Relaxed structures: F-43m AgI(100) on P41212 TeO2(101)

4 cells of AgI(100) on 2 of TeO2(101), with [01-1] along [10-1]; the film is strained by +3.7% and −2.5% in the plane and −1.1% along its normal. The learned potential PET-MAD placed the film on the substrate, for up to three pairs of terminations. DFT then relaxed up to 6 Å on each side of the interface, with the rest of the substrate held and the rest of the film rigid, and the same atoms of each slab alone.

The interface (24 Ag, 24 I, 80 O and 40 Te atoms), relaxed in r2SCAN+rVV10:
168
Lattice="0 8.9761 0 -9.5518 0 0 0 0 51.2" pbc="T T F"
O -5.684 0.232 6.667
O -0.908 0.232 6.667
Te -4.819 7.467 6.769
Te -0.043 7.467 6.769
O -8.831 5.413 6.91
O -4.055 5.413 6.91
O -5.524 2.971 7.168
O -0.748 2.971 7.168
Te -6.876 1.696 7.497
Te -2.1 1.696 7.497
O -6.179 6.709 7.847
O -1.404 6.709 7.847
O -8.517 8.15 8.256
O -3.741 8.15 8.256
Te -9.382 4.393 8.392
Te -4.606 4.393 8.392
O -7.988 3.124 8.648
O -3.212 3.124 8.648
O -6.44 1.051 9.235
O -1.664 1.051 9.235
O -7.931 5.573 9.539
O -3.155 5.573 9.539
Te -7.28 7.318 9.53
Te -2.504 7.318 9.53
Te -4.866 1.395 10.679
Te -0.091 1.395 10.679
O -8.893 7.744 10.84
O -4.117 7.744 10.84
O -5.422 3.183 10.891
O -0.646 3.183 10.891
O -5.924 5.796 11.398
O -1.148 5.796 11.398
Te -7.055 4.29 11.7
Te -2.279 4.29 11.7
O -6.008 0.507 11.903
O -1.233 0.507 11.903
O -8.396 1.86 12.323
O -3.62 1.86 12.323
Te -9.443 7.053 12.526
Te -4.667 7.053 12.526
O -8.319 5.567 12.813
O -3.543 5.567 12.813
O -7.82 8.14 13.337
O -3.044 8.14 13.337
O -6.507 3.693 13.402
O -1.731 3.693 13.402
Te -7.273 0.957 13.537
Te -2.497 0.957 13.537
Te -4.885 3.952 14.733
Te -0.109 3.952 14.733
O -8.895 1.215 14.868
O -4.119 1.215 14.868
O -5.432 5.744 14.934
O -0.656 5.744 14.934
O -5.931 8.317 15.457
O -1.155 8.317 15.457
Te -7.055 6.831 15.744
Te -2.279 6.831 15.744
O -6.008 3.049 15.947
O -1.233 3.049 15.947
O -8.396 4.401 16.367
O -3.62 4.401 16.367
Te -9.443 0.618 16.57
Te -4.667 0.618 16.57
O -8.319 8.109 16.857
O -3.543 8.109 16.857
O -7.82 1.705 17.381
O -3.044 1.705 17.381
O -6.507 6.234 17.446
O -1.731 6.234 17.446
Te -7.273 3.498 17.581
Te -2.497 3.498 17.581
Te -4.885 6.493 18.777
Te -0.109 6.493 18.777
O -8.895 3.756 18.912
O -4.119 3.756 18.912
O -5.432 8.285 18.977
O -0.656 8.285 18.977
O -5.931 1.882 19.501
O -1.155 1.882 19.501
Te -7.055 0.396 19.788
Te -2.279 0.396 19.788
O -6.008 5.59 19.991
O -1.233 5.59 19.991
O -8.396 6.942 20.411
O -3.62 6.942 20.411
Te -9.436 3.167 20.636
Te -4.672 3.167 20.628
O -8.318 1.656 20.92
O -3.549 1.661 20.924
O -7.806 4.255 21.433
O -3.054 4.27 21.439
O -6.497 8.726 21.481
O -1.734 8.71 21.477
Te -7.263 6.048 21.63
Te -2.483 6.052 21.63
Te -4.889 0.145 22.792
Te -0.131 0.125 22.785
O -0.742 1.875 22.834
O -5.51 1.899 22.855
O -8.824 6.345 23.035
O -4.057 6.373 23.085
O -0.981 4.398 23.612
O -5.767 4.371 23.739
Te -2.276 3.06 23.919
Te -7.054 2.985 23.954
O -1.351 8.236 24.041
O -6.093 8.287 24.058
O -8.596 0.607 24.507
O -3.747 0.671 24.475
Te -4.562 5.728 24.793
Te -9.305 5.768 24.781
O -3.259 4.418 25.12
O -8.158 4.3 25.165
O -1.652 2.165 25.437
O -6.532 2.031 25.467
O -7.908 7.032 25.551
Te -7.22 8.846 25.566
Te -2.42 8.875 25.555
O -3.213 7.139 25.719
Ag -0.071 2.968 26.915
I -4.575 0.731 28.221
I -5.144 4.637 28.18
I -9.302 0.544 28.28
I -0.365 5.344 28.288
Ag -3.862 7.058 28.268
Ag -2.185 0.331 29.711
Ag -2.784 4.833 29.707
Ag -7.511 5.084 29.673
Ag -6.904 0.609 29.834
I -2.381 2.642 31.445
I -7.153 7.284 31.45
I -7.174 2.873 31.479
I -2.403 7.119 31.47
Ag -4.777 2.751 32.964
Ag -0.001 2.751 32.964
Ag -4.777 7.239 32.964
Ag -0.001 7.239 32.964
I -4.777 0.508 34.685
I -0.001 0.508 34.685
I -4.777 4.996 34.685
I -0.001 4.996 34.685
Ag -7.165 0.507 36.184
Ag -2.389 0.507 36.184
Ag -7.165 4.995 36.184
Ag -2.389 4.995 36.184
I -7.165 2.752 37.906
I -2.389 2.752 37.906
I -7.165 7.24 37.906
I -2.389 7.24 37.906
Ag -4.777 2.751 39.404
Ag -0.001 2.751 39.404
Ag -4.777 7.239 39.404
Ag -0.001 7.239 39.404
I -9.487 0.499 41.144
I -4.709 0.516 41.146
I -9.485 5.005 41.146
I -4.712 4.987 41.144
Ag -2.223 0.342 42.765
Ag -7.009 0.638 42.754
Ag -6.999 4.83 42.765
Ag -2.233 5.126 42.754
Ag -5.154 2.739 43.822
Ag -0.378 7.227 43.822
I -2.495 2.74 44.297
I -7.271 7.228 44.297
I -7.758 2.736 44.506
I -2.982 7.224 44.506

The strained slab of F-43m AgI(100) alone (24 Ag and 24 I atoms), relaxed in r2SCAN+rVV10:
48
Lattice="0 8.9761 0 -9.5518 0 0 0 0 30.24" pbc="T T F"
I -4.599 0.981 6.938
I -0.161 5.463 6.922
I -5.014 4.898 7.026
I -9.3 0.374 7.059
Ag -0.285 2.916 7.782
Ag -4.468 7.419 7.847
Ag -2.202 0.613 8.41
Ag -2.558 5.08 8.401
Ag -6.802 0.231 8.503
Ag -7.491 4.709 8.476
I -7.17 2.559 10.274
I -2.37 2.867 10.265
I -7.152 7.041 10.272
I -2.402 7.348 10.254
Ag -9.548 2.747 11.776
Ag -4.772 2.747 11.776
Ag -9.548 7.235 11.776
Ag -4.772 7.235 11.776
I -9.548 0.504 13.497
I -4.772 0.504 13.497
I -9.548 4.992 13.497
I -4.772 4.992 13.497
Ag -7.16 0.503 14.996
Ag -2.384 0.503 14.996
Ag -7.16 4.991 14.996
Ag -2.384 4.991 14.996
I -7.16 2.748 16.718
I -2.384 2.748 16.718
I -7.16 7.236 16.718
I -2.384 7.236 16.718
Ag -9.548 2.747 18.216
Ag -4.772 2.747 18.216
Ag -9.548 7.235 18.216
Ag -4.772 7.235 18.216
I -9.483 0.495 19.956
I -4.705 0.512 19.958
I -9.48 5 19.958
I -4.707 4.983 19.956
Ag -2.219 0.338 21.577
Ag -7.004 0.633 21.566
Ag -6.994 4.826 21.577
Ag -2.228 5.121 21.566
Ag -5.149 2.735 22.634
Ag -0.373 7.223 22.634
I -2.49 2.736 23.109
I -7.266 7.223 23.109
I -7.753 2.731 23.318
I -2.977 7.219 23.318

The interface (24 Ag, 24 I, 80 O and 40 Te atoms), relaxed in r2SCAN+rVV10:
168
Lattice="0 8.9761 0 -9.5518 0 0 0 0 56" pbc="T T F"
O -5.684 0.232 7.45
O -0.908 0.232 7.45
Te -4.819 7.467 7.552
Te -0.043 7.467 7.552
O -8.831 5.413 7.693
O -4.055 5.413 7.693
O -5.524 2.971 7.951
O -0.748 2.971 7.951
Te -6.876 1.696 8.281
Te -2.1 1.696 8.281
O -6.179 6.709 8.63
O -1.404 6.709 8.63
O -8.517 8.15 9.039
O -3.741 8.15 9.039
Te -9.382 4.393 9.175
Te -4.606 4.393 9.175
O -7.988 3.124 9.431
O -3.212 3.124 9.431
O -6.44 1.051 10.019
O -1.664 1.051 10.019
O -7.931 5.573 10.323
O -3.155 5.573 10.323
Te -7.28 7.318 10.313
Te -2.504 7.318 10.313
Te -4.866 1.395 11.462
Te -0.091 1.395 11.462
O -8.893 7.744 11.623
O -4.117 7.744 11.623
O -5.422 3.183 11.674
O -0.646 3.183 11.674
O -5.924 5.796 12.181
O -1.148 5.796 12.181
Te -7.055 4.29 12.483
Te -2.279 4.29 12.483
O -6.008 0.507 12.687
O -1.233 0.507 12.687
O -8.396 1.86 13.107
O -3.62 1.86 13.107
Te -9.443 7.053 13.31
Te -4.667 7.053 13.31
O -8.319 5.567 13.597
O -3.543 5.567 13.597
O -7.82 8.14 14.12
O -3.044 8.14 14.12
O -6.507 3.693 14.185
O -1.731 3.693 14.185
Te -7.273 0.957 14.321
Te -2.497 0.957 14.321
Te -4.885 3.952 15.516
Te -0.109 3.952 15.516
O -8.895 1.215 15.652
O -4.119 1.215 15.652
O -5.432 5.744 15.717
O -0.656 5.744 15.717
O -5.931 8.317 16.24
O -1.155 8.317 16.24
Te -7.055 6.831 16.527
Te -2.279 6.831 16.527
O -6.008 3.049 16.73
O -1.233 3.049 16.73
O -8.396 4.401 17.15
O -3.62 4.401 17.15
Te -9.443 0.618 17.353
Te -4.667 0.618 17.353
O -8.319 8.109 17.641
O -3.543 8.109 17.641
O -7.82 1.705 18.164
O -3.044 1.705 18.164
O -6.507 6.234 18.229
O -1.731 6.234 18.229
Te -7.273 3.498 18.364
Te -2.497 3.498 18.364
Te -4.885 6.493 19.56
Te -0.109 6.493 19.56
O -8.895 3.756 19.695
O -4.119 3.756 19.695
O -5.432 8.285 19.761
O -0.656 8.285 19.761
O -5.931 1.882 20.284
O -1.155 1.882 20.284
Te -7.055 0.396 20.571
Te -2.279 0.396 20.571
O -6.008 5.59 20.774
O -1.233 5.59 20.774
O -8.396 6.942 21.194
O -3.62 6.942 21.194
Te -9.441 3.166 21.417
Te -4.662 3.162 21.418
O -8.312 1.665 21.706
O -3.537 1.656 21.706
O -7.817 4.277 22.221
O -3.039 4.269 22.219
O -6.511 8.691 22.257
O -1.736 8.679 22.25
Te -7.256 6.062 22.409
Te -2.478 6.054 22.405
Te -0.125 0.126 23.548
Te -4.892 0.123 23.568
O -5.532 1.863 23.57
O -0.789 1.86 23.553
O -8.831 6.41 23.835
O -4.045 6.396 23.865
O -5.588 4.309 24.437
O -0.834 4.307 24.47
Te -2.22 3.042 24.714
Te -6.994 3.067 24.679
O -1.33 8.257 24.824
O -6.111 8.289 24.864
O -8.584 0.711 25.226
O -3.767 0.677 25.228
Te -4.478 5.739 25.587
Te -9.257 5.769 25.57
O -7.878 4.517 25.858
O -3.149 4.452 25.935
O -1.679 2.029 26.194
O -6.485 2.065 26.179
Te -2.418 8.909 26.312
Te -7.231 8.961 26.308
O -8.056 7.211 26.425
O -3.259 7.169 26.424
I -0.32 3.859 28.634
I -4.532 1.519 28.699
Ag -8.265 5.063 30.413
Ag -6.052 0.41 30.642
Ag -1.632 5.035 30.646
Ag -3.137 0.625 30.814
I -7.171 7.168 31.846
I -7.177 2.757 31.905
I -2.379 7.266 32.05
I -2.388 2.853 32.37
Ag -4.953 2.729 33.539
Ag -4.841 7.218 33.539
Ag -9.384 2.722 33.556
Ag -9.473 7.229 33.552
I -4.786 0.492 35.266
I -0.01 0.492 35.266
I -4.786 4.981 35.266
I -0.01 4.981 35.266
Ag -7.173 0.491 36.765
Ag -2.398 0.491 36.765
Ag -7.173 4.979 36.765
Ag -2.398 4.979 36.765
I -7.174 2.737 38.486
I -2.398 2.737 38.486
I -7.174 7.224 38.486
I -2.398 7.224 38.486
Ag -4.785 2.735 39.986
Ag -0.01 2.735 39.986
Ag -4.785 7.223 39.986
Ag -0.01 7.223 39.986
I -4.786 0.492 41.707
I -0.01 0.492 41.707
I -4.786 4.981 41.707
I -0.01 4.981 41.707
Ag -7.158 0.48 43.204
Ag -2.411 0.483 43.205
Ag -7.187 4.971 43.205
Ag -2.382 4.968 43.204
I -7.173 2.727 44.967
I -2.396 2.729 44.97
I -7.171 7.218 44.97
I -2.397 7.215 44.967
Ag -9.549 1.982 46.275
Ag -4.776 3.475 46.271
Ag -4.773 6.47 46.275
Ag -0.001 7.963 46.271
I -0.066 0.483 48.525
I -4.842 4.971 48.525

The strained slab of F-43m AgI(100) alone (24 Ag and 24 I atoms), relaxed in r2SCAN+rVV10:
48
Lattice="0 8.9761 0 -9.5518 0 0 0 0 33.6" pbc="T T F"
I -4.78 0.953 6.787
I -0.033 5.527 6.82
Ag -6.25 0.188 8.896
Ag -3.328 0.204 8.915
Ag -8.123 4.706 8.918
Ag -1.489 4.663 8.899
I -7.15 2.581 10.335
I -2.376 2.547 10.372
I -2.432 7.035 10.356
I -7.206 7.075 10.371
Ag -9.518 2.762 11.86
Ag -4.773 2.771 11.87
Ag -4.816 7.252 11.862
Ag -0.062 7.258 11.87
I -4.782 0.494 13.596
I -0.006 0.494 13.596
I -4.782 4.982 13.596
I -0.006 4.982 13.596
Ag -7.17 0.493 15.095
Ag -2.394 0.493 15.095
Ag -7.17 4.981 15.095
Ag -2.394 4.981 15.095
I -7.17 2.738 16.816
I -2.394 2.738 16.816
I -7.17 7.226 16.816
I -2.394 7.226 16.816
Ag -4.782 2.737 18.315
Ag -0.006 2.737 18.315
Ag -4.782 7.225 18.315
Ag -0.006 7.225 18.315
I -4.782 0.494 20.037
I -0.006 0.494 20.037
I -4.782 4.982 20.037
I -0.006 4.982 20.037
Ag -7.154 0.482 21.533
Ag -2.407 0.485 21.535
Ag -7.183 4.973 21.535
Ag -2.378 4.97 21.533
I -7.169 2.728 23.296
I -2.392 2.731 23.3
I -7.168 7.219 23.3
I -2.393 7.216 23.296
Ag -9.545 1.983 24.605
Ag -4.773 3.477 24.601
Ag -4.769 6.471 24.605
Ag -9.549 7.965 24.601
I -0.063 0.485 26.855
I -4.839 4.973 26.855
